Relaxed point defects in Li2Be2O3 (P43212)

Each is one defect in a periodic cell, named by the atoms that it adds and removes. Nearby atoms may have rearranged, and its site needn't be the most stable one. Unless it was free, the lattice is the bulk crystal's, which may come from another functional.

One O vacancy (Be64Li64O95, charge +1, atomic moments summing to 0.4 μB), relaxed in r2SCAN:
223
Lattice="0 10.2856 -7.9007 10.2856 0 -7.9007 -10.2856 0 -7.9007" pbc="T T T"
Li -0.202 8.979 -20.903
Be 2.296 8.915 -20.83
O 1.325 10.174 -20.453
O -3.819 10.156 -20.435
O -1.729 8.57 -19.751
O 3.421 8.578 -19.757
O -0.134 6.479 -19.075
Be 1.196 5.429 -18.862
Li 1.273 7.917 -18.941
Be -1.378 7.45 -18.686
Li -1.304 10.099 -18.607
Li 3.838 10.097 -18.605
O 2.435 6.39 -18.458
O -2.7 6.376 -18.442
O 0.853 4.286 -17.795
O -4.286 9.426 -17.781
O 0.844 9.436 -17.794
O 6.001 9.443 -17.776
O -1.24 7.839 -17.09
O 3.9 7.855 -17.104
Li 0.217 6.472 -16.963
Li -4.944 6.446 -16.949
Be -2.293 6.541 -16.873
Be 2.849 6.538 -16.876
Be -0.317 3.976 -16.827
Li 2.381 3.895 -16.655
Be -5.413 9.091 -16.712
Be -0.274 9.105 -16.715
Be 4.868 9.101 -16.712
Li -7.906 9.016 -16.628
Li -2.764 9.039 -16.628
Li 2.374 9.031 -16.64
Li 7.514 9.009 -16.626
O -1.284 5.252 -16.459
O 3.809 5.281 -16.486
O -3.397 6.822 -15.772
O 1.72 6.877 -15.807
O 6.851 6.859 -15.806
O -5.004 8.946 -15.129
O 0.136 8.972 -15.131
O 5.269 8.96 -15.128
Li -1.368 2.299 -14.986
Li -6.412 7.523 -14.982
Li 3.873 7.526 -14.977
Li -1.245 7.569 -14.979
Be 3.949 4.874 -14.909
Be -1.373 4.999 -14.893
Be -6.334 10.008 -14.9
Be -1.192 10.026 -14.898
Be 3.95 10.021 -14.9
Be 9.083 9.997 -14.894
Be 1.529 2.749 -14.719
Be -3.791 2.833 -14.727
Li 6.447 5.339 -14.655
Be -8.91 7.982 -14.735
Be -3.755 7.983 -14.728
Be 1.387 8.012 -14.74
Be 6.513 7.987 -14.737
Li 1.295 0.158 -14.65
Li -3.925 5.345 -14.623
Li 1.324 5.417 -14.632
O -2.414 3.906 -14.5
O 2.654 3.899 -14.544
O -7.584 9.043 -14.514
O -2.435 9.047 -14.508
O 7.838 9.035 -14.509
O 2.704 9.055 -14.505
O -0.887 0.843 -13.823
O -5.989 5.998 -13.836
O -0.838 5.99 -13.844
O 4.262 5.984 -13.821
O 1.184 2.47 -13.198
O 1.234 7.589 -13.158
O 6.367 7.582 -13.151
O -3.896 2.444 -13.148
O -9.048 7.59 -13.147
O -3.9 7.587 -13.145
Li -5.349 3.84 -12.996
Li 4.951 3.845 -13.001
Li -5.336 8.986 -13.004
Li -0.193 9.003 -13.002
Li 4.942 8.984 -13.007
Be -2.856 3.763 -12.901
Be 2.274 3.792 -12.924
Be 7.44 3.768 -12.923
Li -0.236 3.873 -12.93
Be -2.843 8.913 -12.92
Be 2.299 8.915 -12.921
Be 7.431 8.908 -12.925
Be -4.873 1.194 -12.758
Be 0.245 1.191 -12.772
Be -10.017 6.343 -12.766
Be -4.874 6.346 -12.754
Be 5.404 6.334 -12.759
Li -2.39 1.255 -12.659
Li 2.767 1.272 -12.676
Li -7.519 6.417 -12.687
Li -2.385 6.426 -12.652
Be 0.278 6.355 -12.75
Li 2.769 6.441 -12.657
Li 7.894 6.432 -12.699
O -8.959 5.018 -12.537
O -3.815 5.017 -12.539
O 1.322 5.026 -12.541
O 6.474 5.016 -12.531
O -3.81 10.16 -12.532
O 1.331 10.158 -12.529
O 3.402 3.416 -11.879
O -1.711 8.57 -11.858
O 3.423 8.565 -11.852
O -6.866 3.435 -11.847
O -1.734 3.445 -11.83
O -5.276 1.335 -11.174
O -0.136 1.347 -11.187
O 5.009 1.337 -11.18
O -5.28 6.48 -11.176
O -0.14 6.474 -11.179
O 5.008 6.468 -11.172
Be 1.186 0.281 -10.96
Li -3.879 2.765 -11.016
Li 1.265 2.766 -11.008
Li 6.405 2.768 -11.04
Li -3.881 7.918 -11.025
Li 1.266 7.919 -11.021
Li 6.407 7.908 -11.033
Be -3.952 0.27 -10.949
Be 6.333 0.279 -10.949
Be -3.955 5.421 -10.948
Be 1.186 5.424 -10.941
Be 6.327 5.415 -10.945
Be -6.522 2.303 -10.786
Be -1.386 2.306 -10.777
Be 3.757 2.299 -10.793
Li 8.95 4.986 -10.797
Be -1.383 7.449 -10.78
Be 3.766 7.442 -10.779
Be -6.524 7.452 -10.788
Li 3.826 4.946 -10.708
Li -6.445 4.961 -10.709
Li -1.317 4.959 -10.674
Li -1.303 10.089 -10.705
Li 3.84 10.09 -10.708
O -7.846 1.243 -10.556
O -2.706 1.242 -10.558
O 2.433 1.244 -10.567
O 7.583 1.256 -10.552
O -2.709 6.39 -10.559
O 2.434 6.385 -10.558
O -4.291 4.292 -9.88
O 0.849 4.29 -9.882
O 5.995 4.281 -9.882
O 0.854 9.438 -9.873
O -6.386 2.702 -9.193
O -1.244 2.703 -9.194
O 3.893 2.713 -9.211
O 9.061 2.707 -9.169
O -1.243 7.849 -9.199
O 3.903 7.845 -9.198
Li -4.94 1.294 -9.068
Li 0.191 1.308 -9.052
Li 5.332 1.311 -9.056
Li -4.952 6.455 -9.058
Be -7.428 1.369 -8.983
Be -2.303 1.383 -8.971
Be 2.84 1.385 -8.978
Be 7.978 1.357 -8.977
Be -2.305 6.525 -8.972
Li 0.19 6.451 -9.045
Be 2.842 6.523 -8.972
Be -5.417 3.956 -8.814
Be -0.276 3.951 -8.807
Be 4.861 3.953 -8.816
Be -0.275 9.091 -8.808
Li 7.492 3.842 -8.735
Li -2.768 3.878 -8.728
Li 2.37 3.879 -8.726
O -6.466 0.131 -8.584
O -1.334 0.135 -8.585
O 3.809 0.141 -8.586
O 8.949 0.133 -8.578
O -1.335 5.277 -8.583
O 3.813 5.276 -8.583
O -8.569 1.68 -7.902
O -3.436 1.719 -7.904
O 1.714 1.724 -7.907
O 6.875 1.726 -7.895
O 1.715 6.856 -7.902
O -5.024 3.817 -7.218
O 0.129 3.818 -7.223
O 5.276 3.806 -7.228
O 0.125 8.95 -7.222
Li -6.332 2.363 -7.11
Li -1.268 2.383 -7.08
Li 3.856 2.377 -7.084
Li -1.274 7.517 -7.081
Be -1.198 4.874 -6.997
Be 3.94 4.871 -7
Li -3.839 0.193 -6.754
Li 1.307 0.207 -6.752
Be -3.761 2.849 -6.834
Be 1.376 2.849 -6.835
Li 1.3 5.337 -6.753
Li 6.444 0.188 -6.749
O -2.445 3.904 -6.608
O 2.702 3.907 -6.606
O -6 0.858 -5.934
O -0.856 0.863 -5.926
O 4.29 0.867 -5.933
O -0.864 6.001 -5.925
O -3.904 2.446 -5.249
O 1.24 2.443 -5.248
Li -0.192 3.838 -5.115
Be 2.296 3.769 -5.022
Be -4.87 1.195 -4.863
Be 0.273 1.197 -4.857
Li -2.38 1.272 -4.785
Li 2.767 1.271 -4.78
O -1.714 3.429 -3.95
O -0.132 1.336 -3.267
Li 1.277 2.761 -3.146
Be 1.193 0.275 -3.045
Be -1.378 2.295 -2.889
Li 0.197 1.292 -1.151
